Relaxed structures from a DFT study of interstitial Mo in SiC (P63mc)

They can include metastable forms and reference structures, such as a clean host or a free molecule. Learned potentials proposed many of the starting structures, and made any amorphous part.

A periodic cell (C80MoSi80), relaxed in HSE06:
161
Lattice="-6.1558 10.6622 0 7.6948 -2.6655 -10.0772 -12.3116 -5.3311 0" pbc="T T T"
Si -3.101 -5.318 -10.073
Si 0.027 -5.315 -10.069
Si -1.537 -2.616 -10.065
Si 0.009 0.016 -10.076
Si -7.693 2.64 -10.072
Si -4.571 2.643 -10.062
Si -1.523 2.661 -10.076
Si 1.547 2.668 -10.076
Si 1.488 7.967 -10.069
C -6.159 -5.334 -8.191
C -3.073 -5.332 -8.199
C -7.695 -2.665 -8.187
C -4.616 -2.663 -8.193
C 1.535 -2.662 -8.189
C 4.607 -2.67 -8.187
C -1.539 -2.646 -8.182
C -9.237 0.001 -8.191
C -6.153 0.001 -8.193
C -3.078 0.003 -8.191
C 0.001 0.006 -8.184
C 3.077 0.003 -8.185
C -10.797 2.651 -8.188
C -7.691 2.671 -8.198
C -4.596 2.656 -8.176
C -1.533 2.662 -8.185
C 1.544 2.667 -8.184
C -6.154 5.332 -8.192
C -3.077 5.327 -8.189
C -0.006 5.325 -8.187
Si -4.615 -6.23 -7.582
Si -6.155 -3.553 -7.563
Si -3.076 -3.549 -7.569
Si -0.004 -3.547 -7.564
Si -7.693 -0.888 -7.563
Si -4.616 -0.887 -7.561
Si -1.545 -0.882 -7.56
Si 1.539 -0.887 -7.557
Si 4.612 -0.892 -7.559
Si -9.24 1.785 -7.581
Si -6.147 1.778 -7.566
Si 0.005 1.782 -7.553
Si -7.691 4.445 -7.578
Si -4.613 4.437 -7.562
Si -1.541 4.438 -7.555
Si 1.536 4.442 -7.558
Si -3.085 7.106 -7.558
Si -0.013 7.1 -7.552
Si -3.068 1.773 -7.547
Si 3.08 1.778 -7.549
C -7.695 -6.221 -5.662
C -6.157 -3.554 -5.666
C -3.081 -3.558 -5.673
C -10.773 -0.887 -5.661
C -7.695 -0.888 -5.666
C -4.623 -0.89 -5.666
C -1.559 -0.896 -5.677
C 1.537 -0.888 -5.66
C -12.315 1.774 -5.66
C -9.229 1.796 -5.694
C -6.154 1.779 -5.67
C -3.076 1.774 -5.656
C 0 1.777 -5.657
C -10.756 4.435 -5.695
C -7.687 4.447 -5.68
C -4.615 4.443 -5.666
C -1.54 4.44 -5.659
C -6.157 7.109 -5.668
C -3.081 7.107 -5.662
C -9.234 -3.554 -5.648
Si -6.131 -5.345 -5.09
Si -9.232 0.029 -5.09
Si -0.027 -0.014 -5.081
Si -10.77 2.667 -5.057
Si -7.689 2.676 -5.054
Si -9.225 5.328 -5.056
Si -9.235 -5.328 -5.022
Si -10.77 -2.667 -5.021
Si -7.697 -2.667 -5.025
Si -4.616 -2.667 -5.043
Si -1.546 -2.672 -5.049
Si -6.158 0.003 -5.042
Si -3.089 -0.003 -5.041
Si -4.616 2.667 -5.041
Si -1.541 2.664 -5.033
Si -6.152 5.333 -5.046
Si -3.078 5.33 -5.039
Si -0.002 5.331 -5.035
Si -4.62 7.994 -5.039
Si -1.541 7.994 -5.037
C -4.611 -2.669 -3.153
C -0.116 -0.066 -3.21
C -6.159 0.01 -3.152
C -3.107 -0.007 -3.153
C -9.23 0.125 -3.217
C -10.762 2.67 -3.166
C -7.682 2.689 -3.163
C -4.619 2.669 -3.151
C -12.201 5.273 -3.218
C -9.211 5.323 -3.164
C -6.147 5.334 -3.156
C -7.71 7.976 -3.159
C -9.235 -5.361 -3.125
C -10.8 -2.651 -3.124
C -7.669 -2.65 -3.126
C -12.315 0.005 -3.147
C -13.847 2.66 -3.148
C -1.552 2.664 -3.145
C -3.077 5.331 -3.15
C -4.623 7.988 -3.149
Si -10.989 -4.568 -2.551
Si -7.48 -4.561 -2.553
Si -9.23 -1.532 -2.553
Si -12.329 -1.77 -2.503
Si -6.141 -1.767 -2.506
Si -3.081 -1.783 -2.519
Si -13.852 0.887 -2.517
Si -10.789 0.92 -2.522
Si -7.674 0.933 -2.521
Si -4.629 0.895 -2.518
Si -1.593 0.886 -2.518
Si -15.391 3.537 -2.505
Si -12.291 3.525 -2.522
Si -9.225 3.556 -2.524
Si -6.149 3.566 -2.522
Si -3.085 3.556 -2.517
Si -10.723 6.217 -2.522
Si -7.686 6.208 -2.523
Si -4.614 6.216 -2.519
Si -6.183 8.841 -2.52
Mo -9.236 -3.556 -1.694
C -10.903 -4.518 -0.603
C -12.329 -1.77 -0.62
C -6.138 -1.765 -0.622
C -9.229 -1.632 -0.605
C -13.851 0.889 -0.624
C -10.776 0.908 -0.629
C -7.689 0.918 -0.627
C -4.627 0.895 -0.624
C -1.572 0.88 -0.627
C -15.39 3.537 -0.622
C -12.296 3.543 -0.63
C -9.228 3.555 -0.627
C -6.15 3.564 -0.625
C -3.083 3.556 -0.624
C -13.72 6.152 -0.604
C -10.743 6.212 -0.627
C -7.687 6.21 -0.626
C -4.614 6.218 -0.625
C -9.235 8.881 -0.625
C -6.177 8.861 -0.628
Si -12.31 0.006 -0.004
Si -6.162 0.01 -0.001
Si -3.098 -0.004 0
Si -13.844 2.665 -0.004
Si -10.768 2.669 -0.002
Si -4.618 2.67 0.001
Si -1.549 2.66 -0.003
Si -3.077 5.332 -0.001
Si -10.768 7.99 -0.001
Si -7.704 7.982 0
Si -4.624 7.993 -0.003
